Relaxed structures from a DFT study of an O vacancy near the interface of amorphous Al2O3 on amorphous In3GaZn2O8

They can include metastable forms and reference structures, such as a clean host or a free molecule. Learned potentials proposed many of the starting structures, and made any amorphous part.

A periodic cell (Al52Ga10In30O157Zn20), relaxed in r2SCAN:
269
Lattice="11 0 0 0 11 0 0 0 26.1985" pbc="T T T"
O 7.53 9.475 0.229
O 0.321 10.052 0.189
In 8.199 3.525 0.433
O 5.511 7.153 0.596
In 2.546 3.736 0.675
Zn 6.958 0.248 0.813
Zn 3.59 0.333 0.78
O 9.196 5.193 1.007
O 5.961 3.187 1.149
Ga 5.717 5.273 1.053
In 3.435 7.449 1.101
O 1.284 7.713 1.144
In 9.383 9.088 1.085
O 3.843 5.216 1.416
In 0.082 5.991 1.459
Zn 0.044 2.38 1.644
O 9.171 2.233 1.692
O 3.273 9.659 1.725
O 3.292 2.024 1.918
Zn 1.336 9.705 1.946
O 1.023 3.951 2.282
O 5.855 0.112 2.408
O 9.453 7.479 2.413
O 0.871 0.749 2.55
O 8.864 10.527 2.537
Zn 8.445 5.737 2.734
In 5.329 2.112 2.807
O 6.506 5.624 2.767
O 3.918 7.268 3.153
Zn 4.168 5.214 3.417
Ga 10.322 0.048 3.532
Ga 2.336 1.497 3.471
Zn 8.895 2.746 3.52
O 0.577 6.484 3.625
O 0.26 9.406 3.621
In 4.298 9.435 3.566
O 7.186 1.972 3.905
O 9.465 4.519 4.022
Ga 10.218 7.721 4.123
In 7.279 10.684 4.113
O 4.741 3.539 4.224
O 6.183 8.895 4.162
O 3.571 0.354 4.276
Zn 2.318 7.104 4.306
In 0.674 4.411 4.353
O 10.123 1.542 4.544
In 6.434 6.879 4.638
O 2.675 5.272 4.8
O 1.823 2.555 4.896
O 8.57 7.124 5.015
O 2.982 8.685 5.245
Zn 1.216 9.463 5.354
O 8.945 10.173 5.467
In 6.405 2.891 5.608
O 6.89 4.997 5.766
O 6.368 0.449 5.931
O 10.89 8.084 5.911
Zn 4.35 0.498 6.046
In 3.268 3.842 6.102
In 9.011 5.019 6.075
In 9.296 1.046 6.402
O 0.16 4.811 6.379
O 5.258 6.959 6.382
Zn 1.308 1.558 6.55
O 4.648 2.363 6.633
O 8.27 2.942 6.668
In 8.905 8.424 6.814
O 1.26 10.637 6.832
Zn 0.409 6.573 7.127
In 3.884 8.25 7.153
Zn 6.009 5.514 7.465
O 10.739 1.849 7.604
O 4.334 10.317 7.649
O 2.276 2.822 7.735
O 9.402 6.462 7.655
O 4.225 4.756 7.947
In 6.494 10.743 7.934
O 1.756 7.793 7.994
O 7.199 8.754 7.954
Ga 0.938 9.519 8.216
O 8.427 0.544 8.26
In 4.213 2.639 8.711
In 7.949 2.735 8.752
O 6.081 1.7 8.942
O 10.208 9.24 8.894
In 0.55 3.171 8.963
O 7.047 4.717 9.016
O 4.372 7.985 9.237
Zn 8.808 5.683 9.332
O 9.632 3.903 9.635
In 3.971 5.598 9.813
In 3.991 10.143 9.845
In 6.568 8.079 9.866
O 1.838 9.831 9.862
In 9.556 0.098 9.954
Zn 1.929 7.801 10.036
O 3.445 1.242 10.093
O 6.094 10.186 10.237
O 2.017 4.023 10.299
O 10.988 1.539 10.412
O 8.41 7.259 10.407
Ga 9.983 8.14 10.527
O 4.718 3.671 10.642
Zn 1.647 0.655 10.673
O 0.297 6.897 10.681
Zn 6.248 1.2 10.831
O 8.172 1.56 10.758
O 5.685 6.354 10.928
Zn 6.519 4.584 11.027
O 2.909 6.678 11.253
Ga 3.192 2.919 11.526
In 9.411 2.933 11.596
O 9.919 9.686 11.6
In 1.319 5.368 11.853
O 3.885 9.531 12.02
O 7.871 4.246 12.338
In 4.618 7.451 12.34
O 2.266 1.481 12.353
O 0.009 3.712 12.491
O 5.459 1.234 12.582
O 6.454 8.486 12.746
Zn 5.628 10.308 12.725
O 2.903 4.215 12.839
O 10.21 0.953 13.388
Ga 10.445 10.02 13.356
Ga 0.993 1.572 13.609
In 2.594 9.448 13.63
O 0.63 8.567 13.73
O 0.715 5.752 13.895
O 3.485 7.513 14.023
Ga 5.916 2.032 14.149
O 5.704 3.894 14.107
Al 7.545 4.206 14.094
Al 10.942 4.225 14.152
Zn 3.925 4.631 14.293
O 7.727 2.405 14.462
O 1.352 10.951 14.506
In 7.116 8.612 14.66
O 6.246 10.506 14.676
O 0.86 2.902 14.835
O 9.347 4.528 14.803
Al 0.671 7.18 14.838
O 9.26 9.863 14.804
O 7.242 5.75 15.214
In 9.096 1.094 15.29
O 10.067 7.248 15.677
O 3.051 9.374 15.726
O 5.194 1.622 15.881
O 4.025 5.761 15.913
Al 8.914 5.896 15.865
Al 3.611 7.625 15.861
O 5.585 7.694 15.966
O 1.845 6.867 16.107
Al 1.797 10.505 16.244
Al 6.049 0.105 16.303
O 2.929 3.536 16.344
Al 5.768 5.865 16.347
Al 9.71 8.926 16.273
Al 1.195 2.657 16.601
O 8.024 8.494 16.641
O 10.332 2.052 16.748
Al 2.306 5.206 16.677
O 7.744 0.406 16.805
O 2.008 1.121 16.859
Al 4.484 2.89 16.942
O 0.234 9.693 16.885
O 0.541 4.342 17.035
O 5.719 4.182 17.16
O 8.823 5.116 17.427
O 5.431 9.859 17.394
Al 9.725 3.558 17.468
Al 6.474 8.281 17.504
O 7.991 2.874 17.883
O 6.597 6.402 17.941
O 3.781 7.748 17.854
Al 7.213 4.454 18.103
O 2.528 10.246 18.198
Al 4.026 9.403 18.348
Al 7.849 1.216 18.375
O 4.167 2.032 18.437
O 2.46 5.334 18.431
Al 2.492 1.125 18.703
O 1.368 2.592 18.74
Al 0.772 9.632 18.655
Al 2.646 6.977 18.963
Al 1.037 4.401 19.094
O 1.257 8.01 19.14
O 6.402 0.599 19.169
O 10.152 3.508 19.228
O 6.753 8.547 19.247
O 10.091 9.115 19.261
O 9.275 0.889 19.375
O 10.953 5.777 19.435
O 0.744 0.228 19.535
Al 10.834 1.853 19.54
Al 7.148 6.815 19.691
O 7.461 4.772 19.853
Al 10.598 7.462 19.914
Al 5.02 1.563 19.972
Al 9.369 5.064 20.006
O 8.857 6.838 20.049
O 4.46 9.373 20.133
Al 6.305 10.002 20.302
Al 9.413 10.361 20.275
O 3.288 0.901 20.387
O 3.358 6.797 20.555
O 1.769 4.328 20.89
O 5.854 6.398 20.851
O 5.873 2.85 20.959
O 7.903 10.226 21.069
O 0.402 1.921 21.26
Al 6.062 4.649 21.333
Al 4.759 7.777 21.306
O 5.495 0.386 21.381
Al 0.903 0.205 21.477
O 2.015 9.831 21.522
Al 3.73 10.501 21.484
Al 2.876 5.51 21.65
O 0.096 7.442 21.62
O 9.792 4.647 21.655
O 10.356 10.421 21.736
O 6.105 8.799 21.948
Al 1.311 3.115 22.099
O 4.295 4.578 22.191
Al 6.46 1.681 22.321
Al 1.641 8.175 22.395
Al 0.052 5.775 22.552
O 3.559 8.294 22.582
O 8.12 2.308 22.699
Al 7.48 9.588 22.664
O 7.12 4.875 22.822
O 1.826 6.317 22.812
O 2.709 2.431 22.998
Al 8.76 4.124 23.002
O 0.587 4.064 23.349
O 3.917 10.923 23.29
O 0.975 0.434 23.414
Al 10.379 10.003 23.438
O 6.939 0.089 23.544
Al 4.085 3.417 23.523
O 8.908 8.908 23.464
O 5.531 2.409 23.679
O 9.729 5.897 23.764
Al 2.601 0.88 23.886
O 0.681 8.817 23.851
O 4.923 6.429 24.029
Al 6.471 5.768 24.236
Al 4.072 7.901 24.212
Al 8.537 1.561 24.281
Al 9.16 7.389 24.424
Al 5.344 10.797 24.355
O 9.788 0.332 24.562
O 9.3 3.363 24.607
O 7.465 7.125 24.831
O 5.316 9.09 24.81
Al 0.034 3.834 24.992
O 3.952 3.388 25.299
O 2.744 8.031 25.335
Al 0.491 0.591 25.376
O 2.309 0.614 25.557
O 7.417 1.79 25.646
Al 5.635 2.583 25.593
O 6.53 4.604 25.564
Al 0.952 8.395 25.622
O 5.137 0.769 25.82
O 10.194 7.775 25.781
Al 6.483 8.224 25.837
O 0.409 2.312 25.862
O 0.98 4.942 25.981

A periodic cell (Al52Ga10In30O157Zn20, charge +2), relaxed in HSE06:
269
Lattice="11 0 0 0 11 0 0 0 26.1985" pbc="T T T"
O 0.298 10.039 0.205
O 7.509 9.456 0.25
In 8.226 3.507 0.407
O 5.516 7.163 0.618
In 2.564 3.748 0.674
Zn 6.889 0.213 0.793
Zn 3.568 0.333 0.767
O 9.207 5.157 1.049
Ga 5.728 5.287 1.052
In 3.448 7.456 1.094
O 1.294 7.692 1.14
In 9.36 9.079 1.065
O 5.976 3.192 1.153
O 3.858 5.213 1.428
In 0.072 5.997 1.421
Zn 0.06 2.406 1.609
O 9.19 2.24 1.701
O 3.263 9.663 1.746
O 3.304 2.022 1.938
Zn 1.326 9.686 1.932
O 1.048 3.954 2.296
O 5.842 0.115 2.447
O 9.459 7.482 2.399
O 0.876 0.772 2.55
O 8.855 10.489 2.565
Zn 8.446 5.735 2.741
In 5.35 2.123 2.785
O 6.498 5.645 2.791
O 3.916 7.271 3.151
Zn 4.138 5.171 3.41
Ga 10.334 0.074 3.464
Ga 2.339 1.505 3.476
Zn 8.897 2.719 3.521
O 0.566 6.487 3.626
O 0.255 9.426 3.627
In 4.272 9.438 3.568
O 7.179 1.967 3.92
O 9.461 4.495 4.035
Ga 10.213 7.735 4.096
In 7.262 10.684 4.118
O 4.729 3.497 4.231
O 6.131 8.917 4.226
O 3.498 0.313 4.321
In 0.665 4.427 4.337
Zn 2.316 7.083 4.273
O 10.094 1.485 4.57
In 6.406 6.885 4.61
O 2.676 5.254 4.822
O 1.804 2.556 4.905
O 8.535 7.116 4.973
O 2.943 8.654 5.255
Zn 1.195 9.471 5.36
O 8.836 10.166 5.542
In 6.381 2.876 5.601
O 6.876 4.977 5.762
O 6.35 0.485 5.947
O 10.826 8.109 5.899
Zn 4.345 0.509 6.048
In 8.99 4.999 6.047
In 3.228 3.814 6.114
O 0.134 4.838 6.348
In 9.255 1.032 6.414
O 5.249 6.939 6.357
Zn 1.249 1.577 6.551
O 4.627 2.383 6.665
O 8.227 2.928 6.682
In 8.828 8.392 6.751
O 1.212 10.648 6.84
Zn 0.361 6.6 7.082
In 3.89 8.242 7.103
Zn 5.965 5.465 7.429
O 10.684 1.89 7.594
O 9.343 6.455 7.614
O 4.35 10.271 7.617
O 2.244 2.828 7.764
O 7.176 8.751 7.935
In 6.489 10.74 7.921
O 4.184 4.763 7.968
O 1.717 7.799 7.98
Ga 0.916 9.523 8.211
O 8.407 0.543 8.288
In 4.19 2.62 8.736
In 7.926 2.723 8.749
O 10.203 9.277 8.922
O 6.075 1.702 8.965
In 0.519 3.145 8.989
O 7.003 4.695 9.024
O 4.365 7.944 9.167
Zn 8.757 5.676 9.288
O 9.598 3.901 9.615
In 3.924 5.635 9.79
In 6.527 8.063 9.814
O 1.833 9.82 9.844
In 3.983 10.085 9.811
In 9.563 0.128 9.958
O 3.477 1.12 9.984
Zn 1.852 7.824 10.027
O 6.074 10.131 10.188
O 1.925 4.095 10.313
O 0.018 1.512 10.386
O 8.355 7.26 10.354
Ga 9.91 8.162 10.5
Zn 1.711 0.697 10.633
O 4.614 3.698 10.634
O 0.233 6.946 10.696
Zn 6.259 1.145 10.832
O 8.192 1.585 10.761
O 5.63 6.383 10.908
Zn 6.442 4.599 11.023
O 2.869 6.707 11.201
In 9.342 3.024 11.591
Ga 3.087 3.111 11.582
O 9.811 9.684 11.586
In 1.25 5.457 11.875
O 3.858 9.494 12.016
O 2.26 1.613 12.292
O 7.789 4.263 12.33
In 4.583 7.425 12.358
O 10.947 3.77 12.462
O 5.518 1.168 12.583
O 6.401 8.447 12.818
Zn 5.586 10.263 12.774
O 2.88 4.39 12.869
Ga 10.349 9.965 13.337
O 10.302 0.858 13.459
Ga 1.06 1.537 13.637
In 2.616 9.415 13.679
O 0.612 8.622 13.757
O 0.616 5.802 13.867
O 3.473 7.499 14.028
O 5.676 3.816 14.109
Al 7.504 4.184 14.103
Al 10.914 4.237 14.142
Ga 5.941 1.962 14.167
O 7.754 2.371 14.409
Zn 3.889 4.506 14.413
O 1.599 0.012 14.522
In 7.063 8.622 14.72
O 6.22 10.514 14.713
O 0.869 2.92 14.792
O 9.311 4.524 14.775
O 9.196 9.829 14.795
Al 0.635 7.201 14.856
O 7.21 5.726 15.213
In 9.098 1.088 15.305
O 10.03 7.251 15.676
O 3.061 9.328 15.758
O 5.211 1.613 15.904
O 4.019 5.76 15.949
Al 8.888 5.881 15.853
Al 3.6 7.593 15.89
O 5.577 7.68 15.987
O 1.826 6.842 16.088
O 2.952 3.54 16.294
Al 9.687 8.927 16.284
Al 1.855 10.511 16.276
Al 6.054 0.1 16.354
Al 5.758 5.856 16.378
Al 1.179 2.661 16.577
O 8 8.494 16.649
O 10.329 2.073 16.709
Al 2.284 5.198 16.696
O 7.758 0.408 16.813
O 1.996 1.14 16.88
O 0.231 9.702 16.853
Al 4.493 2.884 16.957
O 0.551 4.337 17.004
O 5.726 4.173 17.17
O 8.823 5.105 17.412
O 5.43 9.841 17.417
Al 9.729 3.557 17.48
Al 6.462 8.261 17.535
O 8.001 2.871 17.889
O 3.771 7.733 17.871
O 6.601 6.391 17.953
Al 7.222 4.45 18.112
O 2.525 10.248 18.175
Al 7.855 1.219 18.389
O 4.157 2.04 18.446
O 2.448 5.324 18.442
Al 4.015 9.389 18.356
Al 0.762 9.63 18.638
Al 2.483 1.135 18.715
O 1.362 2.599 18.755
Al 2.636 6.966 18.981
Al 1.042 4.392 19.133
O 1.254 8.012 19.134
O 6.398 0.604 19.162
O 10.157 3.507 19.233
O 10.088 9.111 19.24
O 6.741 8.527 19.269
O 9.287 0.885 19.371
O 10.957 5.769 19.445
O 0.752 0.222 19.531
Al 10.84 1.851 19.554
Al 7.152 6.797 19.711
O 7.466 4.775 19.858
Al 10.601 7.459 19.914
Al 5.018 1.563 19.975
Al 9.372 5.065 20.017
O 8.864 6.835 20.049
O 4.453 9.372 20.136
Al 6.301 9.996 20.307
Al 9.416 10.353 20.265
O 3.293 0.893 20.383
O 3.359 6.787 20.564
O 1.777 4.324 20.909
O 5.857 6.392 20.875
O 5.861 2.855 20.969
O 7.905 10.222 21.059
O 0.415 1.907 21.266
Al 4.76 7.778 21.305
O 5.501 0.39 21.381
Al 6.054 4.648 21.358
Al 0.904 0.191 21.469
O 2.024 9.83 21.538
Al 3.734 10.501 21.482
O 0.103 7.437 21.618
O 9.789 4.642 21.663
Al 2.878 5.509 21.672
O 10.36 10.406 21.725
O 6.097 8.814 21.95
Al 1.317 3.105 22.107
O 4.292 4.578 22.229
Al 6.453 1.692 22.317
Al 1.641 8.165 22.398
Al 0.051 5.77 22.55
O 3.558 8.275 22.586
O 8.111 2.308 22.706
Al 7.485 9.59 22.653
O 7.118 4.865 22.841
O 1.819 6.314 22.823
O 2.702 2.418 23.021
Al 8.761 4.117 23.009
O 0.588 4.057 23.347
O 3.92 10.921 23.287
O 0.959 0.416 23.42
Al 10.381 9.996 23.426
Al 4.081 3.398 23.538
O 8.906 8.905 23.459
O 6.957 0.091 23.551
O 5.525 2.389 23.695
O 9.736 5.892 23.768
Al 2.587 0.854 23.88
O 0.675 8.807 23.857
O 4.935 6.44 24.082
Al 6.479 5.766 24.249
Al 4.072 7.907 24.215
Al 8.505 1.521 24.268
Al 5.348 10.805 24.341
Al 9.169 7.388 24.413
O 9.776 0.315 24.559
O 9.3 3.355 24.615
O 7.478 7.123 24.836
O 5.315 9.1 24.811
Al 0.039 3.809 24.979
O 3.962 3.376 25.319
O 2.75 8.04 25.35
Al 0.477 0.572 25.358
O 2.294 0.579 25.55
Al 5.644 2.577 25.599
O 6.549 4.619 25.593
Al 0.95 8.39 25.619
O 7.412 1.786 25.652
O 5.143 0.754 25.833
O 10.193 7.762 25.788
Al 6.475 8.212 25.819
O 0.411 2.289 25.851
O 0.977 4.901 25.997

A periodic cell (Al52Ga10In30O157Zn20, charge +2), relaxed in HSE06:
269
Lattice="11 0 0 0 11 0 0 0 26.1985" pbc="T T T"
O 7.526 9.469 0.246
O 0.308 10.053 0.212
In 8.235 3.527 0.386
In 2.575 3.769 0.647
O 5.521 7.181 0.595
Zn 6.894 0.225 0.776
Zn 3.573 0.346 0.76
O 9.233 5.173 1.018
Ga 5.734 5.304 1.031
O 5.981 3.211 1.128
In 3.466 7.478 1.099
O 1.317 7.716 1.142
In 9.38 9.104 1.052
O 3.861 5.236 1.415
In 0.091 6.023 1.399
Zn 0.064 2.449 1.597
O 9.197 2.263 1.687
O 3.267 9.679 1.746
O 3.297 2.046 1.913
Zn 1.331 9.702 1.947
O 1.057 3.996 2.282
O 5.841 0.141 2.426
O 9.484 7.505 2.383
O 0.873 0.814 2.54
O 8.868 10.503 2.569
O 6.523 5.679 2.741
Zn 8.462 5.76 2.702
In 5.347 2.145 2.751
O 3.941 7.286 3.168
Zn 4.108 5.18 3.401
Ga 10.344 0.117 3.455
Ga 2.336 1.555 3.462
Zn 8.894 2.75 3.505
O 0.59 6.53 3.621
In 4.268 9.473 3.569
O 0.268 9.472 3.65
O 7.173 2.005 3.894
O 9.454 4.528 4.007
Ga 10.23 7.767 4.082
In 7.268 10.733 4.091
O 4.703 3.508 4.185
O 6.139 8.967 4.198
O 3.477 0.342 4.299
In 0.653 4.469 4.319
Zn 2.332 7.125 4.297
In 6.394 6.932 4.537
O 10.061 1.506 4.576
O 2.675 5.288 4.84
O 1.778 2.589 4.892
O 8.531 7.172 4.95
O 2.943 8.714 5.263
Zn 1.185 9.519 5.419
In 6.327 2.922 5.557
O 6.848 5.028 5.643
O 8.785 10.231 5.592
O 6.327 0.548 5.902
O 10.818 8.149 5.893
Zn 4.316 0.532 6.018
In 8.954 5.049 6.011
In 3.157 3.855 6.159
O 0.088 4.911 6.301
O 5.254 7.033 6.318
In 9.192 1.105 6.434
Zn 1.197 1.586 6.524
O 4.564 2.4 6.618
O 8.13 2.982 6.696
In 8.829 8.438 6.72
O 1.202 10.666 6.937
Zn 0.362 6.636 7.064
In 3.891 8.3 7.121
Zn 5.891 5.499 7.291
O 10.628 2.059 7.479
O 9.306 6.519 7.599
O 4.393 10.339 7.635
O 2.167 2.83 7.755
O 1.752 7.805 7.938
In 6.49 10.857 7.865
O 4.178 4.728 8.011
O 7.23 8.892 7.976
Ga 0.944 9.514 8.315
O 8.38 0.642 8.365
In 4.047 2.522 8.68
In 7.794 2.83 8.771
O 6.874 4.828 8.875
O 5.986 1.692 8.954
In 0.428 3.059 9.049
O 10.217 9.28 8.995
Zn 8.629 5.703 9.194
O 4.411 8.069 9.188
O 9.5 3.961 9.634
In 6.569 8.168 9.765
In 4.599 5.306 9.941
Zn 2.193 7.591 9.899
O 1.91 9.677 9.922
In 4.057 10.107 9.884
O 3.364 1.054 9.989
In 9.346 0.131 10.115
O 10.938 1.376 10.322
O 1.798 3.852 10.41
O 8.473 7.251 10.464
Ga 10.113 8.148 10.521
O 6.132 10.07 10.549
Zn 1.595 0.525 10.642
O 4.587 3.354 10.68
O 0.458 6.954 10.728
O 8.03 1.803 10.84
Zn 5.999 1.81 10.93
O 5.9 6.532 10.958
O 3.153 6.4 11.095
Ga 2.993 2.903 11.582
In 9.203 3.244 11.634
O 9.788 9.632 11.649
In 1.374 5.358 11.864
Zn 7.575 6.405 12.057
O 3.984 9.448 12.11
O 2.182 1.405 12.304
In 4.614 7.406 12.358
O 10.903 3.672 12.537
Zn 5.726 10.364 12.588
O 5.443 1.279 12.66
O 8.055 4.695 12.653
O 2.878 4.189 12.904
O 6.692 7.901 12.975
Ga 10.376 9.896 13.398
O 10.287 0.776 13.529
Ga 1.032 1.475 13.682
In 2.671 9.411 13.71
O 0.638 5.754 13.844
O 0.663 8.573 13.763
O 3.494 7.45 14.025
Ga 5.962 2.077 14.186
O 5.768 3.919 14.223
Al 10.944 4.192 14.201
Al 7.605 4.233 14.309
O 7.811 2.403 14.372
Zn 3.921 4.513 14.391
O 6.233 10.388 14.586
O 1.592 10.951 14.569
O 0.908 2.867 14.831
Al 0.693 7.149 14.85
In 7.17 8.562 14.799
O 9.216 9.73 14.845
O 9.434 4.438 15.084
In 9.136 1.093 15.321
O 7.331 5.718 15.389
O 10.124 7.219 15.746
O 3.12 9.297 15.775
O 5.25 1.58 15.874
Al 3.649 7.558 15.899
O 4.066 5.727 15.96
O 5.625 7.641 16.02
Al 8.99 5.888 16.05
O 1.881 6.799 16.083
Al 6.06 0.03 16.237
O 2.994 3.507 16.318
Al 1.898 10.471 16.306
Al 5.793 5.823 16.435
Al 9.753 8.887 16.351
Al 1.235 2.624 16.616
O 7.746 0.384 16.747
Al 2.34 5.165 16.714
O 8.075 8.425 16.741
O 10.378 2.02 16.753
O 2.061 1.104 16.891
O 0.285 9.677 16.885
Al 4.529 2.843 16.967
O 0.602 4.312 17.032
O 5.754 4.135 17.216
O 5.478 9.82 17.386
Al 9.773 3.544 17.454
O 8.887 5.121 17.609
Al 6.498 8.227 17.568
O 8.032 2.846 17.838
O 3.813 7.71 17.88
O 6.61 6.359 18.011
Al 7.246 4.411 18.168
O 2.568 10.214 18.193
Al 7.867 1.186 18.346
O 4.197 1.992 18.447
Al 4.068 9.37 18.352
O 2.496 5.306 18.456
Al 2.522 1.104 18.726
O 1.405 2.573 18.744
Al 0.807 9.604 18.663
Al 2.678 6.948 18.994
Al 1.077 4.37 19.128
O 1.29 7.985 19.149
O 6.437 0.58 19.171
O 10.192 3.475 19.223
O 10.121 9.085 19.24
O 9.305 0.847 19.328
O 6.764 8.514 19.293
O 0.783 0.205 19.523
Al 10.861 1.824 19.523
O 0.002 5.75 19.456
Al 7.179 6.784 19.743
O 7.477 4.729 19.907
Al 10.63 7.435 19.921
Al 5.048 1.533 19.981
Al 9.403 5.04 19.979
O 8.892 6.811 20.047
O 4.486 9.359 20.137
Al 6.328 9.986 20.323
Al 9.435 10.333 20.255
O 3.318 0.873 20.395
O 3.399 6.774 20.576
O 1.812 4.304 20.902
O 5.89 6.381 20.902
O 5.874 2.833 20.972
O 7.934 10.21 21.068
O 0.432 1.896 21.244
Al 4.793 7.763 21.326
O 5.527 0.369 21.389
Al 6.086 4.628 21.357
Al 0.924 0.185 21.456
O 2.034 9.817 21.529
Al 3.75 10.471 21.487
O 9.809 4.639 21.646
O 0.117 7.434 21.625
Al 2.905 5.492 21.672
O 10.38 10.401 21.713
O 6.126 8.806 21.965
Al 1.329 3.092 22.094
O 4.318 4.564 22.228
Al 6.477 1.679 22.311
Al 1.659 8.159 22.396
Al 0.069 5.762 22.537
O 3.578 8.295 22.583
O 8.132 2.3 22.695
Al 7.514 9.586 22.664
O 7.142 4.853 22.843
O 1.842 6.308 22.812
O 2.713 2.406 23.013
Al 8.782 4.105 22.988
O 0.604 4.051 23.332
O 3.931 10.917 23.286
O 0.966 0.412 23.409
Al 10.412 10.007 23.419
Al 4.097 3.379 23.523
O 8.94 8.91 23.465
O 6.985 0.093 23.555
O 5.54 2.37 23.689
O 9.768 5.889 23.768
Al 2.594 0.845 23.871
O 0.701 8.812 23.857
O 4.967 6.467 24.046
Al 6.504 5.78 24.23
Al 4.095 7.925 24.212
Al 8.517 1.519 24.262
Al 5.365 10.819 24.333
Al 9.202 7.387 24.411
O 9.794 0.322 24.56
O 9.314 3.356 24.603
O 7.505 7.134 24.829
O 5.337 9.117 24.806
Al 0.048 3.827 24.963
O 3.978 3.385 25.302
O 2.773 8.05 25.348
Al 0.485 0.588 25.363
O 2.299 0.579 25.542
O 7.423 1.795 25.645
Al 5.654 2.581 25.587
O 6.564 4.641 25.581
Al 0.975 8.404 25.617
O 5.151 0.763 25.828
O 0.43 2.31 25.843
O 10.223 7.766 25.789
Al 6.497 8.224 25.806
O 0.994 4.921 25.974
